Relaxed structures from a DFT study of these cases:
- the reaction Ti(Me2amd)2* + H(Me2amd)(g) → Ti(Me2amd)3* + H* (on O) (Me2amd = N,N'-dimethylacetamidinate) at a top Ti atom (originally bonded to 5 O) on bare anatase TiO2(101)
- a top Ti atom (originally bonded to 5 O) carrying 2 Me2amd (the surface has 2 H on its O atoms; Me2amd = N,N'-dimethylacetamidinate) on bare anatase TiO2(101)
- a top Ti atom (originally bonded to 5 O) carrying 3 Me2amd (the surface has 3 H on its O atoms; Me2amd = N,N'-dimethylacetamidinate) on bare anatase TiO2(101)

They can include metastable forms and reference structures, such as a clean host or a free molecule. Learned potentials proposed many of the starting structures, and made any amorphous part.

A slab (C12H30N6O128Ti64), relaxed in r2SCAN+rVV10 with the first 48 atoms held:
240
Lattice="12.7285 0 0 -3.7716 12.1569 0 0 0 32.5" pbc="T T F"
O 11.499 0.903 6
O 6.255 2.423 6
O 1.01 3.942 6
O 8.494 5.462 6
O 3.249 6.982 6
O -1.995 8.501 6
O 5.488 10.021 6
O 0.244 11.54 6
O 8.688 0.63 6.66
O 3.443 2.15 6.66
O 10.927 3.67 6.66
O 5.682 5.189 6.66
O 0.438 6.709 6.66
O 7.922 8.229 6.66
O 2.677 9.748 6.66
O -2.568 11.268 6.66
Ti 2.732 0.33 6.878
Ti 10.216 1.849 6.878
Ti 4.971 3.369 6.878
Ti -0.273 4.889 6.878
Ti 7.211 6.408 6.878
Ti 1.966 7.928 6.878
Ti 9.45 9.448 6.878
Ti 4.205 10.967 6.878
Ti 12.449 0.203 7.408
O 1.151 1.494 7.402
Ti 7.205 1.722 7.408
O 8.635 3.014 7.402
Ti 1.96 3.242 7.408
O 3.39 4.533 7.402
Ti 9.444 4.762 7.408
O -1.854 6.053 7.402
Ti 4.199 6.281 7.408
O 5.63 7.573 7.402
Ti -1.045 7.801 7.408
O 0.385 9.092 7.402
Ti 6.439 9.32 7.408
O 7.869 10.612 7.402
Ti 1.194 10.84 7.408
O 2.624 12.132 7.402
O 10.98 1.286 8.378
O 5.735 2.806 8.378
O 0.491 4.326 8.378
O 7.974 5.845 8.378
O 2.73 7.365 8.378
O -2.515 8.884 8.378
O 4.969 10.404 8.378
O -0.276 11.924 8.378
O 7.547 1.465 9.446
O 2.301 2.987 9.447
O 9.789 4.512 9.446
O 4.54 6.033 9.45
O -0.701 7.544 9.457
O 6.785 9.075 9.456
O 1.541 10.585 9.456
O -3.705 12.104 9.458
Ti 11.395 0.977 10.319
Ti 6.136 2.506 10.321
Ti 0.89 4.026 10.319
Ti 8.383 5.559 10.32
Ti 3.128 7.075 10.31
Ti -2.097 8.585 10.311
Ti 5.373 10.106 10.327
Ti 0.136 11.614 10.321
O 4.7 1.221 10.382
O -0.549 2.744 10.379
O 6.933 4.271 10.372
O 1.695 5.783 10.381
O 9.181 7.31 10.386
O 3.932 8.822 10.381
O -1.311 10.342 10.382
O 6.17 11.862 10.381
O 2.375 0.59 10.931
O 9.854 2.113 10.928
O 4.612 3.631 10.927
O -0.63 5.151 10.939
O 6.854 6.679 10.926
O 1.608 8.191 10.924
O 9.095 9.713 10.939
O 3.845 11.228 10.943
Ti 8.429 0.825 10.983
Ti 3.183 2.334 10.981
Ti 10.661 3.854 10.983
Ti 5.436 5.375 10.979
Ti 0.191 6.888 11.017
Ti 7.666 8.43 10.996
Ti 2.421 9.937 11.012
Ti -2.821 11.455 11.02
O 12.238 0.357 11.848
O 7.001 1.888 11.837
O 1.751 3.399 11.84
O 9.23 4.922 11.837
O 3.979 6.445 11.85
O -1.241 7.972 11.846
O 0.983 10.984 11.849
O 6.218 9.474 11.855
O 3.511 2.086 12.948
O 10.993 3.614 12.947
O 5.761 5.143 12.934
O 8.756 0.566 12.957
O 0.54 6.665 12.976
O 7.996 8.182 12.962
O 2.75 9.651 12.982
O -2.482 11.215 12.988
Ti 12.591 0.093 13.812
O 5.885 0.352 13.827
Ti 7.324 1.621 13.812
Ti 2.074 3.145 13.795
Ti 9.584 4.696 13.806
Ti 4.293 6.215 13.76
O 10.38 6.437 13.839
Ti -0.9 7.724 13.776
Ti 6.557 9.228 13.826
Ti 1.331 10.739 13.818
O 0.654 1.854 13.874
O 8.154 3.375 13.855
O 2.892 4.901 13.886
O 5.124 7.939 13.895
O -0.095 9.457 13.922
O 7.361 10.978 13.871
O 11.047 1.235 14.401
O 5.817 2.75 14.394
O 0.561 4.256 14.376
Ti 6.649 4.485 14.427
O 8.066 5.795 14.409
O -2.427 8.838 14.419
Ti 4.374 1.455 14.464
Ti -0.884 2.973 14.462
O 2.821 7.289 14.52
Ti 8.871 7.559 14.476
O 5.055 10.336 14.477
O -0.192 11.863 14.452
Ti 5.847 12.107 14.475
Ti 1.373 5.981 14.565
Ti 3.606 9.069 14.558
Ti -1.627 10.58 14.579
O 2.965 2.512 15.343
O 10.464 4.067 15.347
O 5.217 5.531 15.307
O -0.09 7.037 15.336
O 2.246 10.192 15.345
O 8.168 0.959 15.357
O 7.452 8.59 15.359
O -3.074 11.637 15.367
O 4.792 1.207 16.405
O -0.494 2.708 16.406
O 7.051 4.192 16.376
O 9.286 7.275 16.418
O 6.266 11.882 16.421
O 1.609 5.636 16.489
O -1.294 10.308 16.508
O 3.944 8.805 16.56
H 3.985 7.892 16.956
O 0.942 8.693 17.135
Ti 5.454 5.462 17.199
Ti 3.295 2.298 17.344
Ti 0.298 6.922 17.271
Ti 8.529 0.711 17.409
O 1.878 0.977 17.409
O 9.341 2.511 17.354
Ti 10.826 3.816 17.389
O 4.107 3.994 17.448
O 6.596 6.872 17.383
Ti 7.751 8.272 17.374
Ti 2.471 9.834 17.427
Ti -2.695 11.354 17.406
O -1.11 5.533 17.479
O 8.581 10.119 17.455
O 3.367 11.577 17.514
O 3.994 6.416 17.705
Ti 7.849 3.63 17.817
H 5.405 9.292 17.809
Ti 5.526 0.632 17.909
Ti 0.32 2.144 17.88
Ti 10.028 6.714 17.925
Ti 7.077 11.333 17.895
O 1.792 3.367 18.068
Ti 2.599 5.216 18.062
O 6.32 9.492 18.081
Ti -0.468 9.747 18.115
O 0.995 11.025 18.115
O 12.314 0.362 18.172
O 7.08 1.849 18.155
O 9.282 4.878 18.156
O -1.195 7.914 18.157
O 1.46 6.638 18.724
O 9.511 0.055 18.81
O 4.289 1.608 18.803
O 11.754 3.095 18.796
O 8.77 7.656 18.82
O 6.364 4.48 18.858
O -1.823 10.723 18.878
O 2.808 9.009 18.954
H 5.725 3.806 19.138
H -0.357 5.23 20.051
H 5.059 8.469 20.093
N 2.861 4.79 20.184
H 3.821 10.788 20.234
H 5.941 6.954 20.257
Ti 2.059 7.907 20.289
N 0.258 9.267 20.292
N 3.84 6.83 20.448
H 3.004 2.686 20.504
H 1.38 3.379 20.559
C 5.097 7.533 20.643
H -2.49 9.07 20.552
H 0.987 11.194 20.619
C 2.423 3.555 20.827
C 3.772 5.544 20.787
N 0.07 7.125 20.786
C -0.542 8.259 20.811
H -0.74 11.041 20.934
C -0.517 5.824 20.956
C 0.225 10.536 21.03
H -1.592 5.862 21.155
C -1.918 8.535 21.313
C 3.752 10.56 21.297
H 5.752 5.179 21.457
N 2.982 9.36 21.472
H 10.277 7.629 21.592
H 5.282 7.766 21.701
H 4.78 10.46 21.669
C 4.734 4.985 21.8
H -0.031 5.293 21.779
H 3.297 11.421 21.805
H 2.473 3.635 21.916
H 4.618 3.914 21.938
H 0.45 10.378 22.092
H -1.854 9.185 22.19
N 2.073 7.686 22.499
C 2.724 8.819 22.655
H 4.614 5.494 22.76
H 1.721 5.837 23.388
C 1.496 6.897 23.545
H 0.403 6.992 23.56
C 3.139 9.46 23.944
H 4.203 9.698 23.911
H 2.608 10.407 24.071
H 1.866 7.167 24.539
H 2.944 8.834 24.81

A slab (C12H30N6O128Ti64), relaxed in r2SCAN+rVV10 with the first 48 atoms held:
240
Lattice="12.7285 0 0 -3.7716 12.1569 0 0 0 32.5" pbc="T T F"
O 11.499 0.903 6
O 6.255 2.423 6
O 1.01 3.942 6
O 8.494 5.462 6
O 3.249 6.982 6
O -1.995 8.501 6
O 5.488 10.021 6
O 0.244 11.54 6
O 8.688 0.63 6.66
O 3.443 2.15 6.66
O 10.927 3.67 6.66
O 5.682 5.189 6.66
O 0.438 6.709 6.66
O 7.922 8.229 6.66
O 2.677 9.748 6.66
O -2.568 11.268 6.66
Ti 2.732 0.33 6.878
Ti 10.216 1.849 6.878
Ti 4.971 3.369 6.878
Ti -0.273 4.889 6.878
Ti 7.211 6.408 6.878
Ti 1.966 7.928 6.878
Ti 9.45 9.448 6.878
Ti 4.205 10.967 6.878
Ti 12.449 0.203 7.408
O 1.151 1.494 7.402
Ti 7.205 1.722 7.408
O 8.635 3.014 7.402
Ti 1.96 3.242 7.408
O 3.39 4.533 7.402
Ti 9.444 4.762 7.408
O -1.854 6.053 7.402
Ti 4.199 6.281 7.408
O 5.63 7.573 7.402
Ti -1.045 7.801 7.408
O 0.385 9.092 7.402
Ti 6.439 9.32 7.408
O 7.869 10.612 7.402
Ti 1.194 10.84 7.408
O 2.624 12.132 7.402
O 10.98 1.286 8.378
O 5.735 2.806 8.378
O 0.491 4.326 8.378
O 7.974 5.845 8.378
O 2.73 7.365 8.378
O -2.515 8.884 8.378
O 4.969 10.404 8.378
O -0.276 11.924 8.378
O 7.546 1.465 9.445
O 2.301 2.987 9.448
O 9.788 4.513 9.448
O 4.539 6.03 9.45
O -0.701 7.544 9.458
O 6.784 9.075 9.453
O 1.541 10.585 9.457
O -3.706 12.104 9.457
Ti 11.395 0.978 10.319
Ti 6.134 2.505 10.321
Ti 0.89 4.026 10.32
Ti 8.382 5.557 10.321
Ti 3.128 7.076 10.308
Ti -2.095 8.583 10.311
Ti 5.373 10.106 10.325
Ti 0.136 11.614 10.321
O 4.699 1.221 10.383
O -0.55 2.746 10.38
O 6.932 4.27 10.371
O 1.694 5.784 10.381
O 9.181 7.309 10.385
O 3.933 8.823 10.38
O -1.311 10.341 10.382
O 6.171 11.863 10.381
O 2.374 0.59 10.927
O 9.854 2.113 10.928
O 4.612 3.63 10.932
O -0.631 5.151 10.941
O 6.852 6.678 10.92
O 1.609 8.192 10.925
O 9.094 9.713 10.941
O 3.846 11.228 10.944
Ti 8.43 0.826 10.981
Ti 3.181 2.333 10.983
Ti 10.661 3.856 10.986
Ti 5.435 5.374 10.978
Ti 0.192 6.887 11.021
Ti 7.668 8.428 10.993
Ti 2.421 9.938 11.016
Ti -2.821 11.454 11.018
O 12.241 0.36 11.847
O 7.003 1.886 11.835
O 1.751 3.401 11.841
O 9.224 4.92 11.84
O 3.98 6.448 11.849
O -1.242 7.972 11.847
O 6.22 9.475 11.852
O 0.982 10.984 11.851
O 10.992 3.614 12.949
O 5.766 5.149 12.935
O 8.758 0.567 12.957
O 3.501 2.078 12.95
O 0.541 6.666 12.977
O 7.99 8.168 12.957
O 2.751 9.653 12.985
O -2.48 11.219 12.986
Ti 12.591 0.096 13.811
O 5.885 0.348 13.83
Ti 7.32 1.617 13.809
Ti 2.079 3.15 13.798
Ti 9.58 4.691 13.811
Ti 4.294 6.222 13.757
O 10.375 6.436 13.837
Ti -0.901 7.721 13.775
Ti 6.56 9.234 13.818
Ti 1.331 10.738 13.821
O 0.657 1.856 13.877
O 8.152 3.373 13.863
O 2.892 4.905 13.881
O 5.129 7.941 13.9
O -0.096 9.456 13.923
O 7.359 10.985 13.861
O 11.048 1.237 14.405
O 5.808 2.749 14.364
O 0.563 4.26 14.379
Ti 6.641 4.481 14.429
O 8.064 5.786 14.441
O -2.429 8.838 14.409
Ti 4.371 1.456 14.468
Ti -0.879 2.975 14.463
O 2.824 7.293 14.519
Ti 8.87 7.557 14.471
O 5.058 10.339 14.476
O -0.191 11.862 14.46
Ti 5.847 12.111 14.474
Ti 1.377 5.984 14.571
Ti 3.609 9.073 14.564
Ti -1.628 10.578 14.573
O 2.977 2.529 15.347
O 10.464 4.066 15.348
O 5.21 5.529 15.306
O -0.091 7.035 15.336
O 7.469 8.615 15.349
O 2.247 10.193 15.348
O 8.165 0.957 15.356
O -3.078 11.633 15.365
O 4.807 1.224 16.408
O -0.487 2.71 16.402
O 6.975 4.123 16.386
O 9.293 7.291 16.414
O 6.264 11.882 16.426
O 1.62 5.643 16.493
O -1.299 10.304 16.504
O 3.946 8.81 16.562
H 3.996 7.898 16.957
O 0.939 8.69 17.135
Ti 5.456 5.468 17.194
O 9.337 2.506 17.35
Ti 0.302 6.915 17.27
O 6.556 6.935 17.313
Ti 8.535 0.703 17.41
O 1.877 0.987 17.39
Ti 3.309 2.308 17.357
Ti 10.819 3.819 17.391
Ti 7.751 8.286 17.359
Ti 2.468 9.832 17.43
Ti -2.688 11.368 17.402
O 4.149 3.995 17.499
O -1.103 5.533 17.474
O 8.586 10.122 17.466
O 3.368 11.58 17.523
O 3.997 6.421 17.714
Ti 7.819 3.586 17.815
H 5.413 9.302 17.834
Ti 5.516 0.625 17.915
Ti 0.327 2.154 17.875
Ti 10.026 6.703 17.913
Ti 7.086 11.341 17.9
O 1.804 3.377 18.067
O 9.294 4.866 18.13
Ti 2.612 5.221 18.081
O 6.329 9.503 18.099
Ti -0.477 9.74 18.105
O 0.993 11.017 18.107
O 12.32 0.371 18.171
O 7.068 1.856 18.179
O -1.207 7.914 18.154
O 1.463 6.643 18.727
O 9.516 0.059 18.814
O 4.249 1.555 18.802
O 11.755 3.097 18.793
O 8.726 7.593 18.819
O 6.582 4.745 18.868
O -1.818 10.734 18.873
O 2.801 9.006 18.956
H 7.068 5.521 19.182
H -0.281 5.186 20.07
H 5.027 8.503 20.093
N 2.855 4.817 20.196
H 3.818 10.792 20.234
H 5.942 7.025 20.349
Ti 2.036 7.911 20.292
N 0.241 9.258 20.3
H 3.103 2.72 20.479
N 3.836 6.853 20.483
H 1.447 3.334 20.569
H -2.49 9.122 20.58
H 0.924 11.206 20.613
C 5.068 7.592 20.684
C 2.484 3.555 20.823
C 3.788 5.558 20.785
N 0.043 7.111 20.772
C -0.563 8.247 20.805
C -0.552 5.812 20.924
H -1.645 5.848 20.986
C 0.188 10.526 21.037
H -0.792 11.004 20.954
C -1.94 8.523 21.308
C 3.707 10.59 21.299
H 4.964 3.908 21.503
H 10.234 7.613 21.522
N 2.947 9.385 21.471
H 5.22 7.875 21.735
H 4.719 10.515 21.72
C 4.748 4.941 21.765
H -0.177 5.315 21.823
H 5.679 5.5 21.801
H 3.219 11.458 21.763
H 2.55 3.619 21.912
H 0.432 10.375 22.095
H -1.869 9.108 22.23
N 2.024 7.715 22.49
C 2.67 8.851 22.653
H 4.312 4.963 22.769
H 1.653 5.853 23.336
C 1.454 6.912 23.529
H 0.364 7.028 23.578
C 3.059 9.501 23.945
H 4.142 9.633 23.984
H 2.618 10.5 23.996
H 1.86 7.144 24.519
H 2.742 8.935 24.817

A slab (C12H30N6O128Ti64), relaxed in r2SCAN+rVV10 with the first 48 atoms held:
240
Lattice="12.7285 0 0 -3.7716 12.1569 0 0 0 32.5" pbc="T T F"
O 11.499 0.903 6
O 6.255 2.423 6
O 1.01 3.942 6
O 8.494 5.462 6
O 3.249 6.982 6
O -1.995 8.501 6
O 5.488 10.021 6
O 0.244 11.54 6
O 8.688 0.63 6.66
O 3.443 2.15 6.66
O 10.927 3.67 6.66
O 5.682 5.189 6.66
O 0.438 6.709 6.66
O 7.922 8.229 6.66
O 2.677 9.748 6.66
O -2.568 11.268 6.66
Ti 2.732 0.33 6.878
Ti 10.216 1.849 6.878
Ti 4.971 3.369 6.878
Ti -0.273 4.889 6.878
Ti 7.211 6.408 6.878
Ti 1.966 7.928 6.878
Ti 9.45 9.448 6.878
Ti 4.205 10.967 6.878
Ti 12.449 0.203 7.408
O 1.151 1.494 7.402
Ti 7.205 1.722 7.408
O 8.635 3.014 7.402
Ti 1.96 3.242 7.408
O 3.39 4.533 7.402
Ti 9.444 4.762 7.408
O -1.854 6.053 7.402
Ti 4.199 6.281 7.408
O 5.63 7.573 7.402
Ti -1.045 7.801 7.408
O 0.385 9.092 7.402
Ti 6.439 9.32 7.408
O 7.869 10.612 7.402
Ti 1.194 10.84 7.408
O 2.624 12.132 7.402
O 10.98 1.286 8.378
O 5.735 2.806 8.378
O 0.491 4.326 8.378
O 7.974 5.845 8.378
O 2.73 7.365 8.378
O -2.515 8.884 8.378
O 4.969 10.404 8.378
O -0.276 11.924 8.378
O 7.548 1.468 9.447
O 2.3 2.986 9.445
O 9.788 4.511 9.45
O 4.54 6.031 9.452
O -0.702 7.544 9.457
O 6.784 9.074 9.455
O 1.541 10.584 9.453
O -3.705 12.105 9.458
Ti 11.395 0.978 10.32
Ti 6.142 2.511 10.321
Ti 0.881 4.032 10.308
Ti 8.381 5.556 10.321
Ti 3.136 7.069 10.319
Ti -2.099 8.582 10.31
Ti 5.376 10.104 10.326
Ti 0.133 11.611 10.32
O 4.7 1.222 10.379
O -0.549 2.746 10.381
O 6.934 4.271 10.375
O 1.693 5.781 10.382
O 9.18 7.309 10.385
O 3.934 8.822 10.379
O -1.31 10.341 10.383
O 6.171 11.864 10.382
O 2.376 0.589 10.933
O 9.855 2.113 10.934
O 4.612 3.632 10.927
O -0.631 5.15 10.938
O 6.853 6.678 10.927
O 1.609 8.191 10.925
O 9.094 9.713 10.938
O 3.845 11.229 10.939
Ti 8.429 0.824 10.986
Ti 3.192 2.329 10.971
Ti 10.658 3.856 10.991
Ti 5.43 5.38 10.991
Ti 0.194 6.892 11.02
Ti 7.667 8.427 10.998
Ti 2.424 9.935 11.004
Ti -2.823 11.454 11.021
O 12.241 0.36 11.847
O 7 1.888 11.839
O 1.749 3.402 11.836
O 9.227 4.923 11.842
O -1.244 7.972 11.847
O 0.986 10.983 11.845
O 3.982 6.445 11.853
O 6.219 9.476 11.854
O 3.51 2.09 12.944
O 5.76 5.14 12.943
O 8.753 0.563 12.958
O 10.991 3.621 12.956
O 0.535 6.664 12.976
O 7.996 8.178 12.959
O 2.755 9.651 12.976
O -2.488 11.211 12.991
Ti 2.049 3.168 13.747
Ti 12.591 0.097 13.814
O 5.886 0.351 13.83
Ti 7.335 1.64 13.811
Ti 9.574 4.694 13.814
Ti 4.315 6.201 13.798
O 10.378 6.436 13.845
Ti -0.905 7.719 13.773
Ti 6.562 9.231 13.824
Ti 1.329 10.726 13.81
O 0.65 1.863 13.865
O 8.152 3.378 13.858
O 2.888 4.899 13.883
O 5.132 7.937 13.904
O -0.097 9.455 13.92
O 7.364 10.985 13.868
O 11.045 1.238 14.394
Ti 4.392 1.438 14.436
O 5.815 2.746 14.406
O 0.559 4.26 14.387
O 8.06 5.797 14.417
O -2.426 8.841 14.423
O -0.194 11.859 14.434
Ti -0.89 2.974 14.475
Ti 6.629 4.499 14.462
O 2.822 7.291 14.507
Ti 8.87 7.561 14.48
Ti 3.611 9.064 14.549
O 5.057 10.338 14.478
Ti 5.847 12.106 14.477
Ti 1.382 5.992 14.572
Ti -1.629 10.582 14.581
O 2.947 2.514 15.332
O 5.208 5.519 15.323
O -0.088 7.047 15.337
O 2.243 10.181 15.338
O 8.182 0.98 15.356
O 10.454 4.061 15.359
O 7.469 8.617 15.35
O -3.06 11.662 15.372
O 4.748 1.171 16.403
O -0.507 2.682 16.408
O 7.035 4.193 16.385
O 9.283 7.273 16.417
O 6.274 11.887 16.42
O 1.63 5.67 16.487
O -1.29 10.32 16.514
O 3.927 8.784 16.557
H 4.016 7.878 16.958
O 0.93 8.71 17.139
Ti 3.229 2.373 17.207
Ti 5.546 5.422 17.303
Ti 0.289 6.907 17.266
O 6.559 6.947 17.318
Ti 8.57 0.78 17.402
O 9.364 2.495 17.415
Ti 10.797 3.812 17.397
O 4.115 3.968 17.438
Ti 7.755 8.287 17.371
Ti 2.467 9.803 17.413
O 8.579 10.136 17.438
Ti -2.692 11.364 17.416
O 3.339 11.589 17.449
O 1.909 0.976 17.48
O -1.098 5.539 17.473
Ti 5.59 0.548 17.827
O 4.027 6.385 17.775
Ti 0.305 2.149 17.89
Ti 7.743 3.681 17.911
Ti 10.016 6.702 17.925
Ti 7.074 11.34 17.902
O 1.781 3.39 17.994
H 5.42 9.288 17.96
O 7.059 1.832 18.145
O 9.306 4.878 18.149
Ti 2.619 5.255 18.083
Ti -0.488 9.728 18.119
O 0.986 11.048 18.147
O 12.314 0.366 18.181
O -1.203 7.919 18.16
O 6.347 9.504 18.152
O 1.453 6.661 18.725
O 9.495 0.053 18.807
O -0.957 3.112 18.806
O 6.446 4.577 18.789
O 8.76 7.649 18.817
O 4.38 1.705 18.888
O 2.818 8.999 18.947
O -1.838 10.704 18.888
H 4.843 2.508 19.173
H -0.352 5.217 20.054
N 2.793 4.756 20.171
H 5.068 8.376 20.158
H 3.885 10.757 20.189
Ti 2.043 7.92 20.294
N 0.255 9.259 20.309
H 5.904 6.838 20.362
H 2.843 2.637 20.47
H 1.252 3.401 20.503
N 3.796 6.774 20.514
H -2.482 9.107 20.585
H 0.963 11.196 20.631
C 5.069 7.446 20.721
C 2.297 3.531 20.787
C 3.721 5.478 20.798
N 0.056 7.115 20.787
C -0.55 8.25 20.821
C -0.536 5.816 20.949
C 0.213 10.527 21.048
H -0.76 11.017 20.958
H -1.616 5.856 21.117
H 5.681 4.828 21.213
C -1.925 8.531 21.326
C 3.795 10.556 21.256
N 2.996 9.379 21.448
H 10.253 7.624 21.564
H 4.814 10.444 21.648
C 4.718 4.852 21.731
H 3.35 11.44 21.733
H -0.077 5.289 21.79
H 5.24 7.691 21.778
H 2.331 3.595 21.878
H 4.453 3.832 21.993
H 0.445 10.37 22.107
H -1.852 9.14 22.231
N 2.016 7.765 22.499
H 4.842 5.447 22.638
C 2.726 8.862 22.641
H 1.769 5.909 23.412
H 0.382 6.986 23.544
C 1.478 6.957 23.548
C 3.193 9.491 23.917
H 4.277 9.613 23.894
H 2.765 10.492 24.009
H 1.815 7.264 24.543
H 2.922 8.914 24.797

A slab (C12H30N6O128Ti64), relaxed in r2SCAN+rVV10 with the first 48 atoms held:
240
Lattice="12.7285 0 0 -3.7716 12.1569 0 0 0 32.5" pbc="T T F"
O 11.499 0.903 6
O 6.255 2.423 6
O 1.01 3.942 6
O 8.494 5.462 6
O 3.249 6.982 6
O -1.995 8.501 6
O 5.488 10.021 6
O 0.244 11.54 6
O 8.688 0.63 6.66
O 3.443 2.15 6.66
O 10.927 3.67 6.66
O 5.682 5.189 6.66
O 0.438 6.709 6.66
O 7.922 8.229 6.66
O 2.677 9.748 6.66
O -2.568 11.268 6.66
Ti 2.732 0.33 6.878
Ti 10.216 1.849 6.878
Ti 4.971 3.369 6.878
Ti -0.273 4.889 6.878
Ti 7.211 6.408 6.878
Ti 1.966 7.928 6.878
Ti 9.45 9.448 6.878
Ti 4.205 10.967 6.878
Ti 12.449 0.203 7.408
O 1.151 1.494 7.402
Ti 7.205 1.722 7.408
O 8.635 3.014 7.402
Ti 1.96 3.242 7.408
O 3.39 4.533 7.402
Ti 9.444 4.762 7.408
O -1.854 6.053 7.402
Ti 4.199 6.281 7.408
O 5.63 7.573 7.402
Ti -1.045 7.801 7.408
O 0.385 9.092 7.402
Ti 6.439 9.32 7.408
O 7.869 10.612 7.402
Ti 1.194 10.84 7.408
O 2.624 12.132 7.402
O 10.98 1.286 8.378
O 5.735 2.806 8.378
O 0.491 4.326 8.378
O 7.974 5.845 8.378
O 2.73 7.365 8.378
O -2.515 8.884 8.378
O 4.969 10.404 8.378
O -0.276 11.924 8.378
O 7.547 1.465 9.447
O 2.305 2.988 9.445
O 9.786 4.51 9.444
O -0.705 7.55 9.445
O 4.543 6.03 9.45
O 6.784 9.071 9.461
O 1.542 10.586 9.457
O -3.704 12.104 9.457
Ti 11.397 0.974 10.319
Ti 6.14 2.504 10.321
Ti 0.894 4.026 10.321
Ti 8.381 5.555 10.32
Ti 3.129 7.076 10.311
Ti -2.112 8.593 10.321
Ti 5.376 10.099 10.331
Ti 0.142 11.615 10.322
O 4.702 1.223 10.381
O -0.545 2.74 10.379
O 6.935 4.269 10.375
O 1.695 5.784 10.38
O 9.173 7.309 10.382
O 3.932 8.822 10.382
O -1.31 10.343 10.383
O 6.174 11.858 10.384
O 2.377 0.592 10.934
O 9.856 2.11 10.922
O 4.614 3.632 10.931
O -0.632 5.15 10.923
O 6.854 6.675 10.935
O 1.608 8.193 10.922
O 9.093 9.713 10.942
O 3.846 11.228 10.939
Ti 8.433 0.82 10.982
Ti 3.184 2.336 10.981
Ti 10.665 3.851 10.976
Ti 5.432 5.375 10.98
Ti 0.177 6.898 10.98
Ti 7.663 8.425 11.004
Ti 2.421 9.94 11.018
Ti -2.813 11.457 11.018
O 7.003 1.882 11.84
O 1.752 3.39 11.838
O 9.236 4.92 11.838
O 3.99 6.45 11.846
O -1.256 7.964 11.84
O 12.242 0.352 11.851
O 6.215 9.468 11.862
O 0.988 10.991 11.85
O 11 3.605 12.939
O 0.52 6.666 12.935
O 8.766 0.56 12.953
O 3.524 2.086 12.951
O 5.763 5.139 12.95
O 8.001 8.179 12.973
O 2.759 9.666 12.988
O -2.472 11.205 12.981
Ti 12.602 0.084 13.809
O 5.899 0.347 13.845
Ti 7.33 1.618 13.804
Ti 2.088 3.138 13.804
Ti 9.587 4.684 13.801
Ti 4.307 6.213 13.763
Ti -0.917 7.725 13.802
Ti 6.554 9.217 13.839
Ti 1.343 10.734 13.831
O 0.667 1.841 13.872
O 8.148 3.378 13.855
O 2.902 4.896 13.853
O 10.383 6.424 13.861
O 5.13 7.933 13.909
O -0.096 9.456 13.893
O 7.373 10.966 13.878
O 11.063 1.224 14.405
O 5.824 2.746 14.414
O 0.566 4.256 14.359
Ti 6.644 4.484 14.449
O 8.069 5.789 14.415
Ti 1.366 6.006 14.445
O -2.424 8.827 14.433
Ti 4.377 1.457 14.471
Ti -0.871 2.967 14.453
O 2.815 7.297 14.451
Ti 8.859 7.549 14.493
O 5.054 10.331 14.483
O -0.185 11.862 14.451
Ti 5.861 12.097 14.47
Ti 3.596 9.068 14.575
Ti -1.606 10.576 14.566
O 8.198 0.966 15.345
O 2.965 2.498 15.35
O 10.466 4.025 15.333
O 5.206 5.543 15.337
O -0.047 7.051 15.327
O 7.438 8.565 15.373
O 2.221 10.153 15.363
O -3.043 11.621 15.362
O 4.801 1.183 16.416
O -0.446 2.702 16.409
O 7.064 4.216 16.389
O 1.709 5.653 16.358
O 9.281 7.271 16.439
O 6.282 11.853 16.419
O -1.233 10.272 16.501
O 3.903 8.752 16.568
H 4.027 7.867 16.989
Ti 5.444 5.456 17.24
O 9.357 2.508 17.332
Ti 0.304 6.826 17.345
Ti 8.553 0.71 17.37
O 1.893 0.941 17.41
Ti 3.329 2.237 17.384
Ti 10.835 3.786 17.373
O 4.133 3.944 17.405
O -1.145 5.518 17.374
O 6.57 6.89 17.428
Ti 7.755 8.267 17.411
O 1.061 8.569 17.36
O 8.564 10.114 17.379
Ti -2.677 11.314 17.378
Ti 2.539 9.813 17.513
O 3.391 11.578 17.459
Ti 7.863 3.626 17.818
Ti 2.546 5.142 17.833
Ti 5.566 0.599 17.903
Ti 0.337 2.126 17.901
O 3.992 6.364 17.86
Ti 10.033 6.697 17.935
Ti 7.099 11.336 17.911
O 7.102 1.845 18.126
Ti -0.431 9.709 18.12
O 1.018 11.006 18.071
O 12.339 0.34 18.188
O 1.843 3.312 18.169
O 9.296 4.864 18.175
O -1.162 7.862 18.213
O 6.42 9.498 18.31
H 5.486 9.279 18.434
O 1.261 6.107 18.727
O 9.52 0.072 18.795
O 4.322 1.571 18.819
O 11.761 3.082 18.786
O 8.784 7.654 18.837
O -1.857 10.619 18.841
O 6.373 4.452 18.865
O 3.018 9.262 19.124
H 5.757 3.764 19.158
H 6.213 6.784 20.05
H 3.626 12.038 19.984
H 4.331 5.362 20.233
N 0.312 9.592 20.384
H 2.582 5.375 20.534
H 0.133 11.683 20.478
H 5.437 10.705 20.627
H 5.97 0.692 20.689
H -2.233 8.891 20.73
C 6.834 0.041 20.903
H 0.31 5.503 20.914
C 3.549 5.677 20.932
Ti 2.466 8.866 20.886
C -0.161 8.433 20.953
H -1.32 10.836 20.97
C -0.232 10.808 21.012
C 6.063 7.074 21.093
N 0.769 7.543 21.103
N 3.564 7.102 21.153
H -1.916 7.237 21.275
C 4.74 7.745 21.258
H 6.891 7.718 21.376
C -1.594 8.274 21.36
N 2.655 10.932 21.429
N 4.529 9.019 21.472
H 6.54 9.661 21.532
C 5.52 10.053 21.502
H 7.498 0.599 21.575
H 6.103 6.158 21.685
C 0.497 6.25 21.691
H 3.701 5.115 21.865
H 0.079 10.871 22.058
H 1.366 5.934 22.266
H -0.359 6.279 22.368
H -1.729 8.584 22.401
H 5.373 10.683 22.386
C 2.391 10.702 22.692
N 2.054 9.426 22.872
H 5.665 0.469 23.474
C 2.465 11.742 23.767
H 3.5 12.062 23.913
H 1.41 7.821 23.998
C 1.754 8.844 24.15
H 0.958 9.381 24.683
H 2.084 11.372 24.716
H 2.629 8.799 24.811
